Relaxed structures from a DFT study of these cases:
- a 2-atom Ti cluster on Ta(110)
- a single Ti adatom on Ta(110)
- a 3-atom Ti cluster on Ta(110)
- a 4-atom Ti cluster on Ta(110)
- a 5-atom Ti cluster on Ta(110)
- a 6-atom Ti cluster on Ta(110)

They can include metastable forms and reference structures, such as a clean host or a free molecule. Learned potentials proposed many of the starting structures, and made any amorphous part.

A slab (Ta96Ti4), relaxed in PBEsol with the first 48 atoms held:
100
Lattice="11.3674 -8.038 0 7.5783 10.7173 0 0 0 25.4016" pbc="T T F"
Ta 7.579 -5.358 1.992
Ta 10.42 -5.358 1.992
Ta 3.789 -2.68 1.992
Ta 6.631 -2.68 1.992
Ta 9.473 -2.68 1.992
Ta 12.314 -2.68 1.992
Ta 0 0 1.992
Ta 2.842 0 1.992
Ta 5.684 0 1.992
Ta 8.526 0 1.992
Ta 11.367 0 1.992
Ta 14.209 0 1.992
Ta 1.895 2.68 1.992
Ta 4.737 2.68 1.992
Ta 7.579 2.68 1.992
Ta 10.42 2.68 1.992
Ta 13.262 2.68 1.992
Ta 16.104 2.68 1.992
Ta 3.789 5.358 1.992
Ta 6.631 5.358 1.992
Ta 9.473 5.358 1.992
Ta 12.314 5.358 1.992
Ta 5.684 8.038 1.992
Ta 8.526 8.038 1.992
Ta 9.473 -6.698 4.312
Ta 5.684 -4.019 4.312
Ta 8.526 -4.019 4.312
Ta 11.367 -4.019 4.312
Ta 1.895 -1.34 4.312
Ta 4.737 -1.34 4.312
Ta 7.579 -1.34 4.312
Ta 10.42 -1.34 4.312
Ta 13.262 -1.34 4.312
Ta 0.947 1.34 4.312
Ta 3.789 1.34 4.312
Ta 6.631 1.34 4.312
Ta 9.473 1.34 4.312
Ta 12.314 1.34 4.312
Ta 15.156 1.34 4.312
Ta 2.842 4.019 4.312
Ta 5.684 4.019 4.312
Ta 8.526 4.019 4.312
Ta 11.367 4.019 4.312
Ta 14.209 4.019 4.312
Ta 4.737 6.698 4.312
Ta 7.579 6.698 4.312
Ta 10.42 6.698 4.312
Ta 6.631 9.378 4.312
Ta 7.594 -5.369 6.615
Ta 10.427 -5.363 6.616
Ta 3.776 -2.67 6.613
Ta 6.614 -2.705 6.563
Ta 9.498 -2.691 6.626
Ta 12.315 -2.681 6.647
Ta 0.002 -0.001 6.606
Ta 2.838 0.003 6.615
Ta 5.665 0.018 6.625
Ta 8.533 0.008 6.559
Ta 11.384 -0.011 6.636
Ta 14.212 0 6.648
Ta 1.9 2.687 6.626
Ta 4.734 2.68 6.647
Ta 7.564 2.69 6.635
Ta 10.414 2.67 6.559
Ta 13.281 2.66 6.626
Ta 16.11 2.675 6.616
Ta 3.789 5.359 6.638
Ta 6.63 5.361 6.647
Ta 9.45 5.37 6.625
Ta 12.334 5.383 6.564
Ta 5.679 8.031 6.626
Ta 8.521 8.041 6.615
Ta 7.529 -1.413 8.682
Ta 11.42 4.09 8.683
Ta 5.683 -4.018 8.831
Ta 0.941 1.325 8.834
Ta 6.643 9.389 8.835
Ta 9.466 -6.694 8.852
Ta 8.575 -4.051 8.862
Ta 11.393 -4.047 8.869
Ta 13.278 -1.351 8.901
Ta 1.904 -1.346 8.852
Ta 4.695 -1.311 8.863
Ta 9.474 1.339 8.882
Ta 15.192 1.325 8.869
Ta 3.756 1.351 8.868
Ta 2.849 4.027 8.876
Ta 5.668 4.03 8.898
Ta 14.256 3.984 8.862
Ta 4.731 6.689 8.876
Ta 7.556 6.726 8.868
Ta 10.38 6.728 8.863
Ta 10.437 -1.332 8.97
Ta 12.313 1.322 8.97
Ta 6.634 1.354 8.969
Ta 8.513 4.011 8.968
Ti 8.235 -0.413 10.792
Ti 10.712 3.091 10.792
Ti 10.669 0.494 11.126
Ti 8.277 2.185 11.121

A slab (Ta96Ti5, net moment 3.5 μB), relaxed in r2SCAN+rVV10 with the first 48 atoms held:
101
Lattice="11.4114 -8.0691 0 7.6076 10.7588 0 0 0 25.5" pbc="T T F"
Ta 7.608 -5.379 2
Ta 10.46 -5.379 2
Ta 3.804 -2.69 2
Ta 6.657 -2.69 2
Ta 9.51 -2.69 2
Ta 12.362 -2.69 2
Ta 0 0 2
Ta 2.853 0 2
Ta 5.706 0 2
Ta 8.559 0 2
Ta 11.411 0 2
Ta 14.264 0 2
Ta 1.902 2.69 2
Ta 4.755 2.69 2
Ta 7.608 2.69 2
Ta 10.46 2.69 2
Ta 13.313 2.69 2
Ta 16.166 2.69 2
Ta 3.804 5.379 2
Ta 6.657 5.379 2
Ta 9.51 5.379 2
Ta 12.362 5.379 2
Ta 5.706 8.069 2
Ta 8.559 8.069 2
Ta 9.51 -6.724 4.329
Ta 5.706 -4.035 4.329
Ta 8.559 -4.035 4.329
Ta 11.411 -4.035 4.329
Ta 1.902 -1.345 4.329
Ta 4.755 -1.345 4.329
Ta 7.608 -1.345 4.329
Ta 10.46 -1.345 4.329
Ta 13.313 -1.345 4.329
Ta 0.951 1.345 4.329
Ta 3.804 1.345 4.329
Ta 6.657 1.345 4.329
Ta 9.51 1.345 4.329
Ta 12.362 1.345 4.329
Ta 15.215 1.345 4.329
Ta 2.853 4.035 4.329
Ta 5.706 4.035 4.329
Ta 8.559 4.035 4.329
Ta 11.411 4.035 4.329
Ta 14.264 4.035 4.329
Ta 4.755 6.724 4.329
Ta 7.608 6.724 4.329
Ta 10.46 6.724 4.329
Ta 6.657 9.414 4.329
Ta 10.439 -5.367 6.617
Ta 12.354 -2.685 6.607
Ta 2.871 -0.013 6.645
Ta 11.398 0.012 6.648
Ta 14.265 0.003 6.594
Ta 1.922 2.688 6.619
Ta 7.61 2.689 6.636
Ta 10.454 2.695 6.636
Ta 13.296 2.699 6.645
Ta 16.157 2.694 6.608
Ta 3.83 5.384 6.636
Ta 9.511 5.379 6.635
Ta 5.712 8.042 6.641
Ta 7.618 10.738 6.62
Ta 3.801 -2.688 6.662
Ta 6.661 -2.693 6.668
Ta 9.495 -2.677 6.658
Ta 5.705 0.002 6.665
Ta 8.559 -0.002 6.657
Ta 4.769 2.688 6.657
Ta 6.665 5.373 6.654
Ta 12.365 5.38 6.656
Ta 15.196 5.387 6.656
Ta 8.566 8.056 6.658
Ta 13.313 -1.27 8.819
Ta 15.145 1.314 8.825
Ta 8.516 -4.006 8.919
Ta 11.437 -4.016 8.929
Ta 1.932 -1.357 8.913
Ta 4.795 -1.375 8.927
Ta 7.577 -1.317 8.93
Ta 10.446 -1.32 8.931
Ta 0.949 1.343 8.893
Ta 3.834 1.319 8.914
Ta 6.692 1.343 8.905
Ta 9.513 1.367 8.901
Ta 12.305 1.385 8.946
Ta 5.753 4.002 8.934
Ta 8.551 4.043 8.876
Ta 11.392 4.028 8.901
Ta 14.234 4.037 8.922
Ta 17.105 3.996 8.931
Ta 2.913 4.105 8.945
Ta 7.649 6.687 8.935
Ta 10.468 6.699 8.904
Ta 13.274 6.742 8.928
Ta 6.614 9.329 8.93
Ta 4.825 6.67 8.954
Ti 12.459 -2.674 10.908
Ti 1.933 2.619 10.931
Ti 16.216 2.607 10.922
Ti 11.402 -8.021 10.959
Ti 10.456 -5.387 10.996

A slab (Ta96Ti5, net moment 3.7 μB), relaxed in r2SCAN+rVV10 with the first 48 atoms held:
101
Lattice="11.4114 -8.0691 0 7.6076 10.7588 0 0 0 25.5" pbc="T T F"
Ta 7.608 -5.379 2
Ta 10.46 -5.379 2
Ta 3.804 -2.69 2
Ta 6.657 -2.69 2
Ta 9.51 -2.69 2
Ta 12.362 -2.69 2
Ta 0 0 2
Ta 2.853 0 2
Ta 5.706 0 2
Ta 8.559 0 2
Ta 11.411 0 2
Ta 14.264 0 2
Ta 1.902 2.69 2
Ta 4.755 2.69 2
Ta 7.608 2.69 2
Ta 10.46 2.69 2
Ta 13.313 2.69 2
Ta 16.166 2.69 2
Ta 3.804 5.379 2
Ta 6.657 5.379 2
Ta 9.51 5.379 2
Ta 12.362 5.379 2
Ta 5.706 8.069 2
Ta 8.559 8.069 2
Ta 9.51 -6.724 4.329
Ta 5.706 -4.035 4.329
Ta 8.559 -4.035 4.329
Ta 11.411 -4.035 4.329
Ta 1.902 -1.345 4.329
Ta 4.755 -1.345 4.329
Ta 7.608 -1.345 4.329
Ta 10.46 -1.345 4.329
Ta 13.313 -1.345 4.329
Ta 0.951 1.345 4.329
Ta 3.804 1.345 4.329
Ta 6.657 1.345 4.329
Ta 9.51 1.345 4.329
Ta 12.362 1.345 4.329
Ta 15.215 1.345 4.329
Ta 2.853 4.035 4.329
Ta 5.706 4.035 4.329
Ta 8.559 4.035 4.329
Ta 11.411 4.035 4.329
Ta 14.264 4.035 4.329
Ta 4.755 6.724 4.329
Ta 7.608 6.724 4.329
Ta 10.46 6.724 4.329
Ta 6.657 9.414 4.329
Ta 10.452 -5.374 6.637
Ta 12.35 -2.671 6.643
Ta 0.019 0.027 6.622
Ta 2.861 -0.006 6.637
Ta 8.557 -0.002 6.646
Ta 11.405 0.004 6.641
Ta 14.254 0.007 6.642
Ta 1.883 2.662 6.622
Ta 4.776 2.685 6.643
Ta 7.614 2.685 6.641
Ta 10.461 2.69 6.628
Ta 13.308 2.694 6.641
Ta 16.145 2.695 6.643
Ta 3.82 5.402 6.602
Ta 6.667 5.372 6.642
Ta 9.516 5.375 6.642
Ta 12.364 5.382 6.646
Ta 5.69 8.046 6.602
Ta 8.57 8.051 6.644
Ta 7.603 -5.378 6.658
Ta 3.807 -2.694 6.658
Ta 6.657 -2.69 6.679
Ta 9.506 -2.686 6.658
Ta 5.711 -0.002 6.658
Ta 2.9 4.1 8.758
Ta 6.61 9.348 8.757
Ta 8.539 -4.02 8.912
Ta 11.426 -3.986 8.925
Ta 4.775 -1.359 8.912
Ta 7.623 -1.323 8.931
Ta 10.429 -1.315 8.916
Ta 13.28 -1.307 8.921
Ta 6.696 1.325 8.916
Ta 12.377 1.334 8.895
Ta 3.845 1.375 8.925
Ta 9.519 1.359 8.871
Ta 15.168 1.363 8.921
Ta 5.753 4.016 8.921
Ta 8.544 4.045 8.895
Ta 11.402 4.021 8.872
Ta 17.076 4.005 8.925
Ta 14.226 4.055 8.916
Ta 4.755 6.724 8.885
Ta 7.641 6.686 8.921
Ta 10.492 6.695 8.916
Ta 13.298 6.702 8.931
Ta 9.495 9.366 8.926
Ta 0.951 1.345 9.108
Ti 2.179 3.082 10.915
Ti 7.329 10.365 10.916
Ti 10.481 -5.392 10.987
Ti 2.837 0.014 10.987
Ti 0.948 1.338 12.26

A slab (Ta96Ti5, net moment 1.5 μB), relaxed in RPBE with the first 48 atoms held:
101
Lattice="11.5673 -8.1793 0 7.7115 10.9058 0 0 0 25.8483" pbc="T T F"
Ta 7.712 -5.453 2.027
Ta 10.603 -5.452 2.027
Ta 3.856 -2.727 2.027
Ta 6.748 -2.727 2.027
Ta 9.64 -2.727 2.027
Ta 12.531 -2.727 2.027
Ta 0 0 2.027
Ta 2.892 0 2.027
Ta 5.784 0 2.027
Ta 8.676 0 2.027
Ta 11.567 0 2.027
Ta 14.459 0 2.027
Ta 1.928 2.727 2.027
Ta 4.82 2.727 2.027
Ta 7.712 2.727 2.027
Ta 10.603 2.727 2.027
Ta 13.495 2.727 2.027
Ta 16.387 2.727 2.027
Ta 3.856 5.452 2.027
Ta 6.748 5.452 2.027
Ta 9.64 5.452 2.027
Ta 12.531 5.452 2.027
Ta 5.784 8.179 2.027
Ta 8.676 8.179 2.027
Ta 9.64 -6.816 4.388
Ta 5.784 -4.09 4.388
Ta 8.676 -4.09 4.388
Ta 11.567 -4.09 4.388
Ta 1.928 -1.363 4.388
Ta 4.82 -1.363 4.388
Ta 7.712 -1.363 4.388
Ta 10.603 -1.363 4.388
Ta 13.495 -1.363 4.388
Ta 0.964 1.363 4.388
Ta 3.856 1.363 4.388
Ta 6.748 1.363 4.388
Ta 9.64 1.363 4.388
Ta 12.531 1.363 4.388
Ta 15.423 1.363 4.388
Ta 2.892 4.09 4.388
Ta 5.784 4.09 4.388
Ta 8.676 4.09 4.388
Ta 11.567 4.09 4.388
Ta 14.459 4.09 4.388
Ta 4.82 6.816 4.388
Ta 7.712 6.816 4.388
Ta 10.603 6.816 4.388
Ta 6.748 9.542 4.388
Ta 10.578 -5.435 6.713
Ta 12.525 -2.715 6.698
Ta 2.91 -0.012 6.737
Ta 8.675 -0.003 6.749
Ta 11.55 0.012 6.742
Ta 14.461 -0.002 6.691
Ta 1.953 2.723 6.706
Ta 7.711 2.725 6.732
Ta 10.597 2.731 6.73
Ta 13.478 2.739 6.741
Ta 16.375 2.729 6.696
Ta 6.757 5.446 6.746
Ta 3.886 5.459 6.731
Ta 9.641 5.454 6.732
Ta 12.533 5.455 6.749
Ta 5.787 8.148 6.731
Ta 7.723 10.885 6.705
Ta 3.851 -2.724 6.757
Ta 6.75 -2.728 6.761
Ta 9.623 -2.709 6.751
Ta 5.78 0.004 6.757
Ta 4.832 2.723 6.756
Ta 15.401 5.463 6.75
Ta 8.682 8.169 6.755
Ta 15.352 1.332 8.95
Ta 12.523 -6.808 8.995
Ta 8.651 -4.073 9.028
Ta 11.599 -4.08 9.032
Ta 1.944 -1.361 9.032
Ta 4.85 -1.385 9.032
Ta 10.606 -1.352 9.045
Ta 7.692 -1.341 9.031
Ta 13.502 -1.285 8.952
Ta 3.858 1.347 9.035
Ta 6.766 1.359 9.018
Ta 9.637 1.374 9.008
Ta 5.84 4.063 9.042
Ta 8.673 4.092 8.989
Ta 11.557 4.088 9.008
Ta 14.451 4.083 9.045
Ta 17.352 4.058 9.025
Ta 7.755 6.771 9.042
Ta 10.614 6.799 9.019
Ta 13.468 6.827 9.031
Ta 12.458 1.416 9.054
Ta 2.953 4.174 9.083
Ta 4.891 6.765 9.073
Ta 6.688 9.456 9.082
Ti 12.745 -2.782 11.008
Ti 16.521 2.543 11.003
Ti 10.647 -5.49 11.115
Ti 0.047 0.04 11.08
Ti 1.899 2.674 11.08

A slab (Ta96Ti5), relaxed in PBEsol with the first 48 atoms held:
101
Lattice="11.3674 -8.038 0 7.5783 10.7173 0 0 0 25.4016" pbc="T T F"
Ta 7.579 -5.358 1.992
Ta 10.42 -5.358 1.992
Ta 3.789 -2.68 1.992
Ta 6.631 -2.68 1.992
Ta 9.473 -2.68 1.992
Ta 12.314 -2.68 1.992
Ta 0 0 1.992
Ta 2.842 0 1.992
Ta 5.684 0 1.992
Ta 8.526 0 1.992
Ta 11.367 0 1.992
Ta 14.209 0 1.992
Ta 1.895 2.68 1.992
Ta 4.737 2.68 1.992
Ta 7.579 2.68 1.992
Ta 10.42 2.68 1.992
Ta 13.262 2.68 1.992
Ta 16.104 2.68 1.992
Ta 3.789 5.358 1.992
Ta 6.631 5.358 1.992
Ta 9.473 5.358 1.992
Ta 12.314 5.358 1.992
Ta 5.684 8.038 1.992
Ta 8.526 8.038 1.992
Ta 9.473 -6.698 4.312
Ta 5.684 -4.019 4.312
Ta 8.526 -4.019 4.312
Ta 11.367 -4.019 4.312
Ta 1.895 -1.34 4.312
Ta 4.737 -1.34 4.312
Ta 7.579 -1.34 4.312
Ta 10.42 -1.34 4.312
Ta 13.262 -1.34 4.312
Ta 0.947 1.34 4.312
Ta 3.789 1.34 4.312
Ta 6.631 1.34 4.312
Ta 9.473 1.34 4.312
Ta 12.314 1.34 4.312
Ta 15.156 1.34 4.312
Ta 2.842 4.019 4.312
Ta 5.684 4.019 4.312
Ta 8.526 4.019 4.312
Ta 11.367 4.019 4.312
Ta 14.209 4.019 4.312
Ta 4.737 6.698 4.312
Ta 7.579 6.698 4.312
Ta 10.42 6.698 4.312
Ta 6.631 9.378 4.312
Ta 10.392 -5.34 6.589
Ta 6.63 -2.679 6.642
Ta 9.45 -2.659 6.63
Ta 12.307 -2.667 6.58
Ta 2.866 -0.016 6.62
Ta 5.68 0.006 6.641
Ta 8.524 -0.002 6.631
Ta 11.349 0.013 6.624
Ta 14.213 -0.003 6.581
Ta 1.924 2.671 6.585
Ta 4.751 2.675 6.639
Ta 7.58 2.678 6.613
Ta 10.414 2.684 6.61
Ta 13.244 2.693 6.624
Ta 16.09 2.682 6.58
Ta 3.819 5.362 6.614
Ta 6.641 5.352 6.627
Ta 9.475 5.359 6.613
Ta 12.316 5.361 6.631
Ta 15.13 5.374 6.63
Ta 5.69 8.008 6.615
Ta 8.534 8.026 6.638
Ta 11.361 8.04 6.641
Ta 7.597 10.693 6.585
Ta 12.308 -6.693 8.828
Ta 11.393 -4.013 8.844
Ta 13.265 -1.27 8.803
Ta 15.092 1.313 8.803
Ta 8.527 4.019 8.843
Ta 17.054 3.994 8.847
Ta 8.487 -3.992 8.877
Ta 4.767 -1.362 8.889
Ta 1.923 -1.346 8.884
Ta 7.555 -1.315 8.884
Ta 10.409 -1.326 8.893
Ta 3.805 1.317 8.886
Ta 6.654 1.339 8.872
Ta 9.471 1.351 8.86
Ta 12.239 1.393 8.9
Ta 5.749 3.993 8.893
Ta 11.357 4.017 8.86
Ta 14.194 4.025 8.892
Ta 2.91 4.091 8.919
Ta 4.808 6.648 8.924
Ta 7.625 6.647 8.892
Ta 10.429 6.678 8.873
Ta 13.231 6.712 8.884
Ta 6.586 9.291 8.918
Ti 12.499 -2.756 10.789
Ti 16.239 2.528 10.79
Ti 10.463 -5.388 10.884
Ti 0.044 0.047 10.87
Ti 1.866 2.621 10.87

A slab (Ta96Ti5, net moment 2.3 μB), relaxed in RPBE with the first 48 atoms held:
101
Lattice="11.5673 -8.1793 0 7.7115 10.9058 0 0 0 25.8483" pbc="T T F"
Ta 7.712 -5.453 2.027
Ta 10.603 -5.452 2.027
Ta 3.856 -2.727 2.027
Ta 6.748 -2.727 2.027
Ta 9.64 -2.727 2.027
Ta 12.531 -2.727 2.027
Ta 0 0 2.027
Ta 2.892 0 2.027
Ta 5.784 0 2.027
Ta 8.676 0 2.027
Ta 11.567 0 2.027
Ta 14.459 0 2.027
Ta 1.928 2.727 2.027
Ta 4.82 2.727 2.027
Ta 7.712 2.727 2.027
Ta 10.603 2.727 2.027
Ta 13.495 2.727 2.027
Ta 16.387 2.727 2.027
Ta 3.856 5.452 2.027
Ta 6.748 5.452 2.027
Ta 9.64 5.452 2.027
Ta 12.531 5.452 2.027
Ta 5.784 8.179 2.027
Ta 8.676 8.179 2.027
Ta 9.64 -6.816 4.388
Ta 5.784 -4.09 4.388
Ta 8.676 -4.09 4.388
Ta 11.567 -4.09 4.388
Ta 1.928 -1.363 4.388
Ta 4.82 -1.363 4.388
Ta 7.712 -1.363 4.388
Ta 10.603 -1.363 4.388
Ta 13.495 -1.363 4.388
Ta 0.964 1.363 4.388
Ta 3.856 1.363 4.388
Ta 6.748 1.363 4.388
Ta 9.64 1.363 4.388
Ta 12.531 1.363 4.388
Ta 15.423 1.363 4.388
Ta 2.892 4.09 4.388
Ta 5.784 4.09 4.388
Ta 8.676 4.09 4.388
Ta 11.567 4.09 4.388
Ta 14.459 4.09 4.388
Ta 4.82 6.816 4.388
Ta 7.712 6.816 4.388
Ta 10.603 6.816 4.388
Ta 6.748 9.542 4.388
Ta 10.596 -5.448 6.73
Ta 12.519 -2.713 6.738
Ta 0.021 0.03 6.716
Ta 2.899 -0.005 6.73
Ta 8.674 -0.003 6.739
Ta 11.561 0.002 6.735
Ta 14.448 0.008 6.733
Ta 1.907 2.697 6.716
Ta 4.837 2.719 6.738
Ta 7.715 2.721 6.735
Ta 10.603 2.727 6.722
Ta 13.491 2.732 6.735
Ta 16.37 2.734 6.738
Ta 6.759 5.445 6.733
Ta 3.871 5.475 6.694
Ta 9.646 5.451 6.735
Ta 12.533 5.456 6.739
Ta 5.768 8.157 6.693
Ta 8.688 8.166 6.738
Ta 7.709 -5.448 6.753
Ta 3.861 -2.727 6.753
Ta 6.748 -2.727 6.77
Ta 9.634 -2.725 6.753
Ta 5.787 -0.005 6.753
Ta 2.938 4.155 8.884
Ta 6.702 9.477 8.884
Ta 8.673 -4.088 9.031
Ta 11.593 -4.052 9.047
Ta 4.822 -1.364 9.031
Ta 7.719 -1.353 9.033
Ta 10.57 -1.337 9.021
Ta 13.461 -1.329 9.025
Ta 6.783 1.341 9.021
Ta 3.882 1.4 9.047
Ta 9.649 1.376 8.983
Ta 12.546 1.353 9.003
Ta 15.38 1.384 9.025
Ta 5.827 4.069 9.025
Ta 8.661 4.1 9.003
Ta 11.558 4.077 8.983
Ta 14.423 4.112 9.021
Ta 17.324 4.053 9.047
Ta 4.82 6.816 8.984
Ta 7.745 6.782 9.025
Ta 10.637 6.79 9.021
Ta 13.488 6.806 9.033
Ta 9.614 9.506 9.047
Ta 0.964 1.363 9.234
Ti 10.697 -5.52 11.138
Ti 13.746 -5.094 11.091
Ti 2.794 0.069 11.139
Ti 19.025 2.37 11.091
Ti 12.528 -6.817 12.531

A slab (Ta96Ti5, net moment 1.3 μB), relaxed in PBEsol with the first 48 atoms held:
101
Lattice="11.3674 -8.038 0 7.5783 10.7173 0 0 0 25.4016" pbc="T T F"
Ta 7.579 -5.358 1.992
Ta 10.42 -5.358 1.992
Ta 3.789 -2.68 1.992
Ta 6.631 -2.68 1.992
Ta 9.473 -2.68 1.992
Ta 12.314 -2.68 1.992
Ta 0 0 1.992
Ta 2.842 0 1.992
Ta 5.684 0 1.992
Ta 8.526 0 1.992
Ta 11.367 0 1.992
Ta 14.209 0 1.992
Ta 1.895 2.68 1.992
Ta 4.737 2.68 1.992
Ta 7.579 2.68 1.992
Ta 10.42 2.68 1.992
Ta 13.262 2.68 1.992
Ta 16.104 2.68 1.992
Ta 3.789 5.358 1.992
Ta 6.631 5.358 1.992
Ta 9.473 5.358 1.992
Ta 12.314 5.358 1.992
Ta 5.684 8.038 1.992
Ta 8.526 8.038 1.992
Ta 9.473 -6.698 4.312
Ta 5.684 -4.019 4.312
Ta 8.526 -4.019 4.312
Ta 11.367 -4.019 4.312
Ta 1.895 -1.34 4.312
Ta 4.737 -1.34 4.312
Ta 7.579 -1.34 4.312
Ta 10.42 -1.34 4.312
Ta 13.262 -1.34 4.312
Ta 0.947 1.34 4.312
Ta 3.789 1.34 4.312
Ta 6.631 1.34 4.312
Ta 9.473 1.34 4.312
Ta 12.314 1.34 4.312
Ta 15.156 1.34 4.312
Ta 2.842 4.019 4.312
Ta 5.684 4.019 4.312
Ta 8.526 4.019 4.312
Ta 11.367 4.019 4.312
Ta 14.209 4.019 4.312
Ta 4.737 6.698 4.312
Ta 7.579 6.698 4.312
Ta 10.42 6.698 4.312
Ta 6.631 9.378 4.312
Ta 7.574 -5.352 6.634
Ta 10.411 -5.353 6.609
Ta 3.797 -2.681 6.634
Ta 9.465 -2.678 6.634
Ta 12.3 -2.666 6.618
Ta 0.021 0.029 6.599
Ta 2.851 -0.006 6.609
Ta 5.688 -0.007 6.634
Ta 8.524 -0.002 6.62
Ta 11.361 0.002 6.616
Ta 14.201 0.006 6.613
Ta 1.875 2.651 6.599
Ta 4.754 2.67 6.618
Ta 7.582 2.674 6.616
Ta 10.42 2.679 6.605
Ta 13.258 2.685 6.617
Ta 16.086 2.689 6.619
Ta 3.801 5.376 6.578
Ta 6.639 5.353 6.613
Ta 9.479 5.357 6.617
Ta 12.316 5.36 6.62
Ta 5.672 8.021 6.578
Ta 8.54 8.025 6.619
Ta 6.631 -2.679 6.653
Ta 2.885 4.08 8.743
Ta 6.587 9.316 8.743
Ta 9.483 1.354 8.834
Ta 11.357 4.005 8.834
Ta 4.736 6.699 8.83
Ta 8.511 -4.009 8.882
Ta 11.383 -3.985 8.883
Ta 4.75 -1.349 8.882
Ta 7.589 -1.324 8.884
Ta 10.384 -1.314 8.871
Ta 13.229 -1.306 8.872
Ta 6.667 1.315 8.871
Ta 12.332 1.328 8.852
Ta 3.815 1.365 8.883
Ta 15.114 1.36 8.872
Ta 5.726 3.999 8.872
Ta 8.508 4.031 8.852
Ta 14.173 4.045 8.871
Ta 17.024 3.993 8.883
Ta 7.611 6.665 8.872
Ta 10.456 6.673 8.871
Ta 13.251 6.683 8.884
Ta 9.458 9.344 8.883
Ta 0.947 1.34 9.053
Ti 10.52 -5.429 10.924
Ti 2.741 0.071 10.924
Ti 2.14 3.026 10.885
Ti 7.332 10.369 10.885
Ti 0.945 1.338 12.203

A slab (Ta96Ti6, net moment 1 μB), relaxed in r2SCAN+rVV10 with the first 48 atoms held:
102
Lattice="11.4114 -8.0691 0 7.6076 10.7588 0 0 0 25.5" pbc="T T F"
Ta 7.608 -5.379 2
Ta 10.46 -5.379 2
Ta 3.804 -2.69 2
Ta 6.657 -2.69 2
Ta 9.51 -2.69 2
Ta 12.362 -2.69 2
Ta 0 0 2
Ta 2.853 0 2
Ta 5.706 0 2
Ta 8.559 0 2
Ta 11.411 0 2
Ta 14.264 0 2
Ta 1.902 2.69 2
Ta 4.755 2.69 2
Ta 7.608 2.69 2
Ta 10.46 2.69 2
Ta 13.313 2.69 2
Ta 16.166 2.69 2
Ta 3.804 5.379 2
Ta 6.657 5.379 2
Ta 9.51 5.379 2
Ta 12.362 5.379 2
Ta 5.706 8.069 2
Ta 8.559 8.069 2
Ta 9.51 -6.724 4.329
Ta 5.706 -4.035 4.329
Ta 8.559 -4.035 4.329
Ta 11.411 -4.035 4.329
Ta 1.902 -1.345 4.329
Ta 4.755 -1.345 4.329
Ta 7.608 -1.345 4.329
Ta 10.46 -1.345 4.329
Ta 13.313 -1.345 4.329
Ta 0.951 1.345 4.329
Ta 3.804 1.345 4.329
Ta 6.657 1.345 4.329
Ta 9.51 1.345 4.329
Ta 12.362 1.345 4.329
Ta 15.215 1.345 4.329
Ta 2.853 4.035 4.329
Ta 5.706 4.035 4.329
Ta 8.559 4.035 4.329
Ta 11.411 4.035 4.329
Ta 14.264 4.035 4.329
Ta 4.755 6.724 4.329
Ta 7.608 6.724 4.329
Ta 10.46 6.724 4.329
Ta 6.657 9.414 4.329
Ta 7.626 -5.353 6.623
Ta 10.454 -5.41 6.617
Ta 3.795 -2.682 6.641
Ta 6.63 -2.706 6.617
Ta 9.496 -2.709 6.634
Ta 12.369 -2.7 6.628
Ta 0.01 -0.005 6.641
Ta 2.853 0.001 6.63
Ta 5.696 0.011 6.649
Ta 8.546 0.003 6.628
Ta 11.406 -0.008 6.624
Ta 14.288 -0.005 6.628
Ta 1.916 2.685 6.649
Ta 10.448 2.711 6.629
Ta 13.313 2.69 6.616
Ta 16.189 2.691 6.635
Ta 12.355 5.402 6.636
Ta 8.557 8.067 6.643
Ta 4.758 2.694 6.681
Ta 7.592 2.692 6.655
Ta 3.811 5.366 6.655
Ta 6.657 5.379 6.687
Ta 9.507 5.388 6.656
Ta 5.714 8.069 6.656
Ta 11.433 -4.142 8.831
Ta 7.499 -1.36 8.831
Ta 14.312 4.102 8.816
Ta 9.563 -6.752 8.931
Ta 5.662 -3.994 8.931
Ta 13.291 -1.376 8.946
Ta 1.908 -1.336 8.89
Ta 4.706 -1.329 8.916
Ta 0.982 1.304 8.916
Ta 3.796 1.333 8.916
Ta 9.487 1.314 8.946
Ta 12.406 1.407 8.922
Ta 8.535 4.045 8.902
Ta 4.772 6.705 8.902
Ta 7.621 6.743 8.935
Ta 10.432 6.761 8.92
Ta 6.701 9.399 8.92
Ta 8.568 -4.022 8.951
Ta 10.386 -1.45 9.018
Ta 6.633 1.36 8.952
Ta 15.27 1.395 8.95
Ta 2.875 4.018 8.952
Ta 5.703 4.03 8.969
Ta 11.441 4.104 8.95
Ti 12.036 -2.649 10.933
Ti 8.706 -0.294 10.933
Ti 13.378 2.782 10.909
Ti 14.36 -0.183 10.996
Ti 11.549 0.195 11.027
Ti 10.255 2.719 10.996
